Relaxed point defects in ZnGaLi2AlS5 (C222)

Each is one defect in a periodic cell, named by the atoms that it adds and removes. Nearby atoms may have rearranged, and its site needn't be the most stable one. Unless it was free, the lattice is the bulk crystal's, which may come from another functional.

P in place of one S atom (Al8Ga8Li16PS39Zn8, charge +3), relaxed in r2SCAN+rVV10:
80
Lattice="-11.0458 0 0 -5.5229 0 10.8466 -2.7614 12.9632 -5.4233" pbc="T T T"
S -9.534 11.513 -4.14
S -3.8 12.17 -3.896
Ga -13.739 10.303 -2.763
Li -11.047 7.658 -2.721
Li -5.459 7.664 -2.707
Ga -8.193 10.256 -2.737
Zn -10.393 12.74 -2.548
S -12.575 12.153 -1.681
S -9.563 9.01 -1.435
S -3.982 9.107 -1.415
S -6.925 11.595 -1.377
S -9.79 3.86 -1.325
S -4.24 3.934 -1.343
S -12.419 6.43 -1.205
S -6.909 6.472 -1.25
Li -8.166 2.729 -0.097
Li -2.793 2.68 0.02
Al -11.053 5.137 0.049
Al -5.53 5.209 -0.005
Al -8.314 7.719 -0.035
Al -13.772 7.768 -0.022
Li -10.897 10.215 0.047
Li -5.521 10.266 -0.009
S -9.69 6.475 1.232
S -4.143 6.527 1.188
S -7.017 8.985 1.3
S -12.516 9.11 1.295
S -9.642 11.678 1.342
S -4.185 1.336 1.37
S -12.304 3.8 1.397
S -6.82 3.942 1.375
S -15.192 11.598 1.379
P -10.33 0.418 2.009
Li -13.768 5.252 2.645
Ga -8.28 10.304 2.582
Ga -5.486 2.68 2.683
Li -8.327 5.216 2.721
Li -11.045 7.79 2.694
Li -5.5 7.764 2.696
Ga -13.78 10.374 2.701
Zn -2.96 0.176 2.897
Ga -11.275 2.506 2.945
S -17.88 11.525 3.907
S -9.814 3.838 4.028
S -4.244 4.015 3.998
S -15.01 9.023 4.032
S -12.407 11.671 4.004
S -6.824 1.414 4.093
S -9.54 9.118 4.058
S -12.38 6.466 4.162
S -6.913 6.519 4.155
S -12.714 1.414 4.318
Zn -8.442 12.74 4.782
Li -11.163 10.22 5.301
Li -8.31 2.721 5.449
Al -11.031 5.173 5.414
Al -5.53 5.241 5.381
Al -13.756 7.733 5.399
Al -8.293 7.77 5.383
Li -16.531 10.226 5.366
Zn -5.457 0.015 5.453
Zn -11.268 0.2 5.636
Li -13.972 2.914 5.591
S -15.169 6.481 6.621
S -9.625 6.464 6.613
S -4.149 1.335 6.828
S -9.701 1.377 6.804
S -12.3 3.977 6.843
S -6.777 3.956 6.761
S -18.018 9.049 6.76
S -12.435 8.971 6.789
Zn -8.328 0.014 8.05
Zn -13.772 0.021 8.09
Ga -5.524 2.633 8.089
Li -8.277 5.205 8.129
Ga -11.05 2.64 8.174
Li -13.847 5.218 8.161
S -6.967 1.379 9.385
S -12.406 1.291 9.458
Zn -11 0.014 10.793

P in place of one S atom (Al8Ga8Li16PS39Zn8, charge +2, atomic moments summing to 0.6 μB), loosely relaxed in r2SCAN+rVV10:
80
Lattice="-11.0458 0 0 -5.5229 0 10.8466 -2.7614 12.9632 -5.4233" pbc="T T T"
S -9.52 11.517 -4.146
S -4.307 11.65 -4.104
Ga -13.957 10.331 -2.876
Li -11.071 7.719 -2.697
Li -5.498 7.685 -2.679
Ga -8.212 10.29 -2.693
S -12.729 12.142 -1.829
S -9.575 9.043 -1.38
S -4.008 9.078 -1.379
S -6.92 11.614 -1.361
S -9.767 3.836 -1.293
S -4.253 3.915 -1.35
S -12.412 6.429 -1.202
S -6.925 6.485 -1.199
Li -8.136 2.703 -0.063
Li -2.76 2.671 0.008
Al -11.038 5.142 0.047
Al -5.526 5.196 0.004
Al -13.775 7.769 -0.021
Al -8.316 7.767 0.021
Li -5.539 10.253 0.009
Li -10.996 10.378 -0.048
Zn -8.225 12.946 0.037
S -9.683 6.469 1.247
S -4.124 6.496 1.202
S -12.511 9.124 1.275
S -4.163 1.333 1.373
S -12.285 3.831 1.409
S -6.793 3.931 1.409
S -7.022 9.022 1.377
S -15.207 11.615 1.379
S -9.642 11.675 1.375
P -9.976 0.655 2.007
Zn -7.721 0.07 2.544
Ga -5.445 2.658 2.714
Li -13.763 5.237 2.68
Li -8.313 5.217 2.741
Li -5.517 7.716 2.711
Li -11.076 7.777 2.677
Ga -8.3 10.35 2.688
Ga -13.801 10.367 2.687
Zn -16.57 12.944 2.718
Zn -11.05 12.961 2.702
Zn -2.853 0.026 2.752
Ga -11.187 2.542 2.92
S -4.228 4.001 4.049
S -15.039 9.011 4.024
S -9.557 9.033 4.041
S -17.948 11.597 4.031
S -12.41 11.617 3.998
S -6.813 1.388 4.083
S -9.799 3.892 4.087
S -12.669 1.375 4.19
S -12.406 6.482 4.196
S -6.909 6.472 4.207
Li -11.129 10.197 5.345
Zn -8.376 12.784 5.32
Al -11.052 5.197 5.45
Al -5.534 5.198 5.446
Al -13.801 7.741 5.425
Al -8.296 7.755 5.408
Li -16.566 10.22 5.378
Zn -13.717 12.946 5.368
Zn -11.254 0.16 5.542
Li -8.3 2.689 5.462
Li -13.914 2.814 5.548
S -15.196 6.482 6.668
S -9.644 6.468 6.66
S -9.691 1.318 6.81
S -4.143 1.315 6.835
S -6.768 3.893 6.823
S -12.313 3.95 6.846
S -18.077 9.048 6.789
S -12.497 8.965 6.815
Li -8.276 5.191 8.143
Ga -11.046 2.598 8.157
Ga -5.516 2.554 8.163
Li -13.843 5.21 8.184
S -12.392 1.266 9.469
S -6.889 1.289 9.498

P in place of one S atom (Al18Ga18Li36PS89Zn18, charge -1), relaxed in r2SCAN+rVV10:
180
Lattice="-8.2843 -12.9632 0 8.2843 -12.9632 0 0 0 16.2699" pbc="T T T"
Al -0.029 -20.767 0.011
Al 2.753 -18.159 0.003
Al -2.763 -18.142 0.002
Li -5.529 -15.597 0.009
Li -0.007 -15.647 0.001
Zn -2.784 -12.97 0.019
Zn 2.767 -12.964 0.008
Li -0.002 -10.292 0.005
Li 5.545 -10.285 0.009
Al -2.742 -7.777 0.003
Al 2.76 -7.776 0.003
Al 0.007 -5.161 0.003
Zn -8.222 -12.898 0.068
S 1.379 -19.462 1.21
S -1.37 -6.469 1.216
S 4.129 -6.468 1.222
P -6.813 -11.585 1.28
S -1.291 -21.982 1.401
S -1.485 -16.902 1.386
S 4.02 -16.889 1.372
S -4.113 -14.289 1.409
S 1.387 -14.285 1.376
S 6.891 -14.292 1.369
S -1.392 -11.651 1.381
S 4.139 -11.651 1.381
S -3.996 -9.021 1.384
S 1.495 -9.043 1.378
S 1.263 -3.899 1.378
Ga 0.069 -23.417 2.636
Li -2.769 -20.69 2.719
Li 2.734 -20.744 2.722
Li 0.005 -18.213 2.714
Ga -2.751 -15.54 2.712
Ga 2.761 -15.539 2.713
Zn -0.002 -12.965 2.711
Zn 5.559 -12.955 2.721
Zn -5.592 -12.906 2.655
Ga -2.778 -10.408 2.725
Ga 2.768 -10.395 2.707
Li -0.002 -7.739 2.713
Li -2.765 -5.222 2.713
Li 2.751 -5.201 2.714
Ga -0.007 -2.536 2.715
S 1.493 -16.891 4.046
S 4.131 -14.277 4.038
S 1.39 -11.645 4.045
S -1.495 -9.044 4.048
S -1.27 -3.918 4.044
S 1.235 -21.998 4.072
S -4.024 -16.884 4.058
S -6.909 -14.292 4.065
S -1.37 -14.288 4.052
S -4.119 -11.672 4.058
S 6.898 -11.625 4.054
S 4.021 -9.041 4.051
S 4.134 -19.454 4.202
S -1.387 -19.441 4.224
S 1.379 -6.478 4.209
Al -0.001 -20.752 5.433
Al 2.761 -18.151 5.424
Al -2.761 -18.141 5.432
Li 0.003 -15.652 5.429
Li -5.525 -15.64 5.43
Li 5.524 -15.633 5.416
Zn -2.756 -12.967 5.416
Zn 2.766 -12.964 5.415
Zn 8.272 -12.951 5.38
Li -5.531 -10.293 5.395
Li -0.005 -10.291 5.422
Li 5.527 -10.282 5.424
Al -2.764 -7.786 5.418
Al 2.757 -7.781 5.426
Al -0.007 -5.173 5.419
S -1.384 -6.482 6.636
S 4.135 -6.479 6.647
S 1.375 -19.43 6.652
S -1.275 -22.004 6.822
S -1.498 -16.88 6.817
S 4.028 -16.879 6.797
S -4.133 -14.277 6.81
S 1.387 -14.277 6.797
S 6.912 -14.275 6.797
S -1.384 -11.653 6.808
S -6.918 -11.649 6.793
S 4.13 -11.644 6.803
S -4.033 -9.05 6.794
S 1.489 -9.047 6.802
S 1.262 -3.925 6.809
Ga 0 -23.36 8.128
Li -2.767 -20.699 8.141
Li 2.757 -20.706 8.127
Li -0.005 -18.185 8.144
Ga -2.767 -15.533 8.142
Ga 2.761 -15.531 8.127
Zn -5.533 -12.958 8.129
Zn -0.001 -12.967 8.139
Zn 5.528 -12.963 8.129
Ga -2.766 -10.394 8.127
Ga 2.759 -10.392 8.135
Li -0.006 -7.74 8.129
Li -2.767 -5.226 8.127
Li 2.755 -5.223 8.142
Ga -0.007 -2.566 8.128
S 1.266 -22.008 9.467
S -4.036 -16.881 9.477
S 1.492 -16.874 9.464
S -6.914 -14.28 9.467
S -1.389 -14.281 9.475
S 4.133 -14.278 9.463
S -4.135 -11.649 9.468
S 1.387 -11.649 9.471
S 6.91 -11.65 9.467
S -1.497 -9.046 9.463
S 4.026 -9.046 9.472
S -1.274 -3.923 9.459
S -1.388 -19.44 9.636
S 4.138 -19.446 9.627
S 1.375 -6.49 9.63
Al -0.008 -20.755 10.845
Al 2.755 -18.14 10.838
Li 5.518 -15.644 10.839
Zn 2.757 -12.97 10.847
Li -5.532 -10.295 10.85
Li 0.001 -10.282 10.842
Li 5.517 -10.298 10.845
Al -2.767 -7.789 10.841
Al 2.758 -7.787 10.849
Al -0.006 -5.179 10.838
Al -2.766 -18.14 10.854
Li -5.526 -15.631 10.854
Li -0.005 -15.643 10.851
Zn -2.764 -12.963 10.851
Zn 8.284 -12.961 10.851
S 1.373 -19.439 12.048
S -1.386 -6.484 12.052
S 4.137 -6.483 12.064
S -1.282 -22.01 12.212
S -1.499 -16.882 12.231
S 4.025 -16.888 12.219
S -4.133 -14.273 12.231
S 1.385 -14.286 12.226
S 6.903 -14.284 12.208
S 4.121 -11.652 12.222
S -6.921 -11.647 12.23
S -1.378 -11.647 12.215
S -4.029 -9.048 12.218
S 1.49 -9.043 12.228
S 1.265 -3.931 12.209
Li 2.763 -20.687 13.542
Ga 0.002 -2.569 13.546
Ga -0.023 -23.363 13.572
Li -2.763 -20.707 13.562
Li -0.006 -18.195 13.562
Ga -2.768 -15.533 13.568
Ga 2.76 -15.54 13.562
Zn -5.54 -12.965 13.577
Zn -0.004 -12.967 13.56
Zn 5.529 -12.961 13.555
Ga -2.754 -10.398 13.555
Ga 2.761 -10.392 13.565
Li 0.001 -7.729 13.557
Li -2.762 -5.227 13.556
Li 2.763 -5.213 13.562
S 1.236 -21.959 14.841
S -4.037 -16.871 14.906
S 1.492 -16.889 14.89
S -6.934 -14.291 14.868
S -1.393 -14.276 14.895
S 4.131 -14.281 14.887
S 1.388 -11.653 14.893
S 6.896 -11.662 14.881
S -4.122 -11.641 14.879
S -1.482 -9.043 14.885
S 4.026 -9.047 14.9
S -1.264 -3.925 14.88
S -1.391 -19.439 15.052
S -4.137 -6.484 15.054
S 1.382 -6.474 15.053
Li -5.477 -10.182 16.192
Li 5.522 -15.648 16.264

P in place of one S atom (Al18Ga18Li36PS89Zn18, charge +1), relaxed in r2SCAN+rVV10:
180
Lattice="-8.2843 -12.9632 0 8.2843 -12.9632 0 0 0 16.2699" pbc="T T T"
Al 0.002 -20.802 0.04
Zn 8.193 -13.089 0.017
Li 5.516 -10.305 0
Al -2.772 -7.783 0
S 1.383 -19.49 1.229
S -4.141 -19.443 1.219
S -1.398 -6.469 1.21
S -3.994 -14.344 1.303
S 6.649 -14.339 1.273
S -1.251 -22.085 1.41
S -1.441 -16.936 1.371
S 3.985 -16.923 1.387
S 1.381 -14.285 1.367
S -1.351 -11.63 1.378
S 4.085 -11.625 1.367
S -4.012 -9.052 1.418
S 1.479 -9.021 1.368
S 1.219 -3.892 1.353
P -7.163 -12.242 1.922
Zn -4.979 -12.729 2.494
Ga -0.202 -2.581 2.526
Li -2.754 -20.72 2.702
Li 2.75 -20.716 2.75
Li 0.016 -18.235 2.731
Ga -2.667 -15.58 2.714
Ga 2.728 -15.556 2.71
Zn 0.031 -12.958 2.709
Zn 5.41 -12.961 2.714
Ga 2.733 -10.366 2.714
Ga -2.638 -10.316 2.732
Li 0.03 -7.681 2.691
Li -2.774 -5.218 2.721
Li 2.757 -5.193 2.683
Ga -0.093 -23.398 2.875
S -7.223 -13.777 3.512
S -4.036 -16.844 4.023
S -1.345 -14.285 4.049
S 3.989 -9 4.036
S -1.283 -3.859 4.042
S 1.228 -22.003 4.091
S 1.475 -16.902 4.055
S 4.078 -14.294 4.057
S -3.981 -11.565 4.119
S 1.381 -11.635 4.054
S 6.665 -11.578 4.133
S -1.418 -8.964 4.069
S -1.41 -19.441 4.218
S 4.142 -19.442 4.22
S 1.387 -6.43 4.196
Li -5.498 -15.472 5.3
Al -2.791 -18.128 5.422
Al 2.756 -18.141 5.436
Li 0.015 -15.649 5.446
Li 5.481 -15.623 5.429
Zn 2.736 -12.956 5.44
Li -5.526 -10.264 5.436
Li 0.018 -10.273 5.44
Al 2.736 -7.753 5.428
Al -2.736 -7.741 5.442
Al 0.013 -5.126 5.399
Al -0.026 -20.718 5.456
Zn -2.666 -12.98 5.474
Zn 8.087 -12.803 5.473
Li 5.399 -10.172 5.52
S 4.117 -6.455 6.644
S -1.357 -6.414 6.637
S 1.373 -19.432 6.66
S 1.293 -3.778 6.684
S -1.284 -21.984 6.832
S -1.512 -16.876 6.794
S 4.019 -16.878 6.81
S 1.38 -14.28 6.825
S 6.884 -14.268 6.796
S -4.127 -14.249 6.788
S -6.94 -11.643 6.779
S -1.349 -11.628 6.832
S 4.097 -11.641 6.824
S -4.004 -9.027 6.793
S 1.482 -9.017 6.81
Ga -0.012 -23.341 8.147
Li -2.786 -20.673 8.15
Li 2.763 -20.706 8.135
Li -0.019 -18.178 8.145
Ga -2.774 -15.537 8.133
Zn -5.527 -12.942 8.126
Zn 5.497 -12.945 8.146
Ga -2.753 -10.379 8.141
Li -0.011 -7.718 8.137
Li -2.772 -5.21 8.145
Li 2.723 -5.15 8.086
Ga 0.011 -2.539 8.119
Ga 2.753 -15.538 8.153
Zn 0.01 -12.964 8.17
Ga 2.739 -10.372 8.153
S -1.245 -3.907 9.438
S 1.272 -22.014 9.474
S -4.039 -16.882 9.462
S 1.487 -16.893 9.479
S -6.905 -14.26 9.46
S -1.408 -14.279 9.469
S 4.134 -14.279 9.473
S -4.139 -11.635 9.461
S 1.388 -11.638 9.492
S 6.907 -11.645 9.471
S -1.492 -9.034 9.474
S 4.025 -9.037 9.476
S -1.379 -19.455 9.645
S 4.135 -19.444 9.632
S 1.393 -6.458 9.602
Al -2.766 -18.144 10.841
Li 5.523 -15.653 10.832
Li -5.525 -15.636 10.839
Li -0.013 -15.643 10.836
Zn -2.777 -12.964 10.845
Zn 8.276 -12.965 10.847
Al -2.767 -7.779 10.846
Al 2.756 -7.767 10.838
Al 0.006 -5.179 10.826
Al 0.001 -20.761 10.859
Al 2.751 -18.155 10.857
Zn 2.77 -12.958 10.851
Li -5.524 -10.292 10.855
Li -0.002 -10.274 10.855
Li 5.526 -10.276 10.856
S -1.377 -6.476 12.046
S 1.384 -19.473 12.079
S -4.142 -19.441 12.06
S -1.489 -16.897 12.219
S 4.026 -16.89 12.218
S -4.135 -14.29 12.229
S 1.383 -14.284 12.198
S 6.9 -14.283 12.213
S -6.908 -11.664 12.229
S -1.4 -11.643 12.213
S 4.143 -11.643 12.227
S -4.034 -9.042 12.228
S 1.494 -9.028 12.22
S 1.27 -3.924 12.209
S -1.248 -22.027 12.254
Ga -2.752 -15.549 13.548
Ga 2.737 -15.55 13.536
Zn 0.015 -12.953 13.521
Ga -2.761 -10.389 13.549
Ga 2.763 -10.382 13.546
Li -2.784 -5.255 13.542
Ga -0.012 -2.586 13.53
Ga 0.003 -23.397 13.579
Li 2.726 -20.76 13.591
Li -2.765 -20.713 13.552
Li -0.012 -18.216 13.56
Zn -5.533 -12.989 13.56
Zn 5.511 -12.978 13.559
Li -0.007 -7.735 13.554
Li 2.769 -5.216 13.554
S -4.003 -16.896 14.901
S 1.482 -16.906 14.881
S -6.937 -14.302 14.886
S -1.336 -14.303 14.852
S 4.093 -14.284 14.867
S -4.109 -11.688 14.89
S 6.914 -11.685 14.914
S 1.382 -11.639 14.869
S -1.506 -9.044 14.895
S 4.031 -9.048 14.893
S -1.28 -3.941 14.857
S 1.28 -22.118 14.985
S 1.385 -6.479 15.046
S -1.364 -19.503 15.071
S 4.118 -19.471 15.054
Li 5.391 -15.759 16.161
Li -5.527 -15.646 16.244
Zn -2.651 -12.964 16.21
Li 0.017 -10.273 16.249
Al -0.019 -5.192 16.238
Al -2.739 -18.175 16.267
Al 2.731 -18.172 16.267
Li 0.016 -15.657 16.261
Zn 2.74 -12.961 16.254
Li -5.397 -10.306 16.259
Al 2.766 -7.782 16.264

P in place of one S atom (Al18Ga18Li36PS89Zn18, atomic moments summing to 0.5 μB), relaxed in r2SCAN+rVV10:
180
Lattice="-8.2843 -12.9632 0 8.2843 -12.9632 0 0 0 16.2699" pbc="T T T"
Al -0.032 -20.753 0.029
Al 2.75 -18.153 0.002
Al -2.763 -18.144 -0.002
Li 0 -15.648 0.004
Zn -2.735 -12.981 0.002
Zn 2.757 -12.961 -0.001
Li 0.005 -10.288 -0.002
Li 5.517 -10.282 0.01
Al -2.766 -7.786 0.006
S 1.375 -19.457 1.222
S -1.388 -6.475 1.214
S 4.127 -6.468 1.213
S -1.322 -21.968 1.411
S -1.48 -16.904 1.382
S 4.02 -16.888 1.373
S -4.096 -14.297 1.38
S 1.388 -14.283 1.375
S 6.883 -14.27 1.362
P -7.009 -11.753 1.433
S -1.377 -11.649 1.383
S 4.124 -11.646 1.38
S -4.024 -9.051 1.404
S 1.49 -9.041 1.38
S 1.258 -3.904 1.368
Ga -0.041 -23.33 2.735
Li -2.795 -20.665 2.738
Li 2.746 -20.708 2.733
Li 0.002 -18.201 2.725
Ga -2.738 -15.551 2.717
Ga 2.758 -15.538 2.71
Zn 0.009 -12.967 2.715
Zn 5.516 -12.954 2.719
Zn -5.423 -12.903 2.678
Ga -2.73 -10.39 2.732
Ga 2.757 -10.388 2.716
Li 0.006 -7.723 2.707
Li -2.762 -5.213 2.715
Li 2.753 -5.204 2.708
Ga -0.011 -2.547 2.689
S 1.492 -16.884 4.048
S -1.373 -14.286 4.049
S 4.126 -14.281 4.043
S -6.919 -14.214 3.991
S -1.265 -3.896 4.04
S 1.236 -21.981 4.072
S -4.034 -16.871 4.05
S -4.091 -11.637 4.081
S 1.389 -11.647 4.052
S 6.862 -11.63 4.077
S -1.473 -9.026 4.053
S 4.015 -9.036 4.054
S -1.393 -19.429 4.228
S 4.142 -19.44 4.21
S 1.38 -6.468 4.207
Al -0.011 -20.725 5.448
Al -2.777 -18.131 5.436
Al 2.76 -18.139 5.428
Li -5.538 -15.591 5.391
Li 0.002 -15.648 5.433
Li 5.519 -15.631 5.422
Zn -2.739 -12.979 5.439
Zn 2.759 -12.968 5.427
Zn 8.266 -12.942 5.412
Li -5.534 -10.275 5.417
Li 0.002 -10.289 5.43
Li 5.498 -10.264 5.448
Al -2.757 -7.774 5.426
Al 2.749 -7.776 5.43
Al 0 -5.16 5.416
S -1.38 -6.461 6.636
S 4.129 -6.474 6.648
S 1.377 -19.424 6.657
S -1.28 -21.994 6.818
S -1.504 -16.877 6.811
S 4.028 -16.878 6.803
S -4.137 -14.274 6.807
S 1.385 -14.284 6.807
S 6.907 -14.269 6.797
S -6.92 -11.642 6.797
S -1.383 -11.647 6.81
S 4.121 -11.645 6.807
S -4.026 -9.039 6.798
S 1.486 -9.041 6.808
S 1.27 -3.89 6.782
Ga -0.008 -23.352 8.134
Li -2.775 -20.693 8.144
Li 2.756 -20.705 8.132
Li -0.01 -18.177 8.146
Ga -2.77 -15.533 8.142
Ga 2.758 -15.539 8.14
Zn -5.531 -12.956 8.133
Zn 0 -12.967 8.139
Zn 5.516 -12.96 8.133
Ga -2.765 -10.391 8.136
Ga 2.752 -10.392 8.142
Li -0.014 -7.737 8.131
Li -2.773 -5.226 8.137
Li 2.745 -5.207 8.129
Ga -0.007 -2.565 8.127
S 1.263 -22.009 9.469
S -4.036 -16.885 9.47
S 1.492 -16.885 9.478
S -6.917 -14.277 9.464
S -1.393 -14.279 9.47
S 4.131 -14.281 9.467
S -4.139 -11.647 9.468
S 1.38 -11.649 9.472
S 6.905 -11.646 9.467
S -1.502 -9.043 9.471
S 4.023 -9.045 9.473
S -1.271 -3.922 9.455
S 4.132 -19.45 9.633
S -1.383 -19.446 9.636
S 1.374 -6.485 9.619
Al -0.001 -20.75 10.848
Al -2.768 -18.145 10.847
Li 5.511 -15.654 10.835
Li -5.53 -15.639 10.842
Li -0.007 -15.641 10.844
Zn -2.765 -12.964 10.845
Zn 2.753 -12.969 10.84
Zn 8.276 -12.965 10.842
Li -5.532 -10.293 10.849
Li -0.003 -10.283 10.845
Li 5.52 -10.287 10.85
Al -2.774 -7.789 10.849
Al 2.753 -7.782 10.844
Al -0.008 -5.186 10.834
Al 2.755 -18.151 10.855
S 1.38 -19.46 12.074
S -1.39 -6.483 12.055
S 4.135 -6.482 12.062
S -1.268 -22.003 12.23
S -1.494 -16.889 12.22
S 4.023 -16.888 12.227
S -4.132 -14.286 12.219
S 1.385 -14.285 12.218
S 6.898 -14.288 12.203
S -6.923 -11.652 12.228
S -1.385 -11.651 12.217
S 4.116 -11.648 12.211
S -4.039 -9.051 12.232
S 1.486 -9.039 12.224
S 1.262 -3.932 12.207
Zn -5.539 -12.987 13.549
Zn 5.491 -12.986 13.527
Ga -0.015 -2.59 13.531
Ga -0.027 -23.376 13.56
Li -2.77 -20.703 13.559
Li 2.727 -20.748 13.591
Li -0.005 -18.193 13.557
Ga -2.758 -15.54 13.554
Ga 2.748 -15.544 13.557
Zn 0.004 -12.967 13.551
Ga -2.755 -10.398 13.55
Ga 2.756 -10.388 13.555
Li -0.011 -7.738 13.557
Li -2.777 -5.239 13.56
Li 2.758 -5.218 13.558
S -4.028 -16.876 14.894
S 1.486 -16.892 14.893
S -6.94 -14.3 14.86
S -1.375 -14.289 14.884
S 4.117 -14.284 14.885
S -4.118 -11.683 14.875
S 6.853 -11.656 14.856
S 1.386 -11.649 14.886
S -1.501 -9.05 14.896
S 4.023 -9.045 14.893
S -1.281 -3.925 14.881
S 1.235 -22.071 14.955
S 1.373 -6.48 15.05
S 4.125 -19.464 15.057
S -1.383 -19.45 15.052
Zn 8.251 -12.949 16.206
Li -5.422 -10.29 16.234
Li -5.528 -15.62 16.263
Li 5.508 -15.645 16.258
Al 2.755 -7.781 16.268
Al -0.007 -5.174 16.262
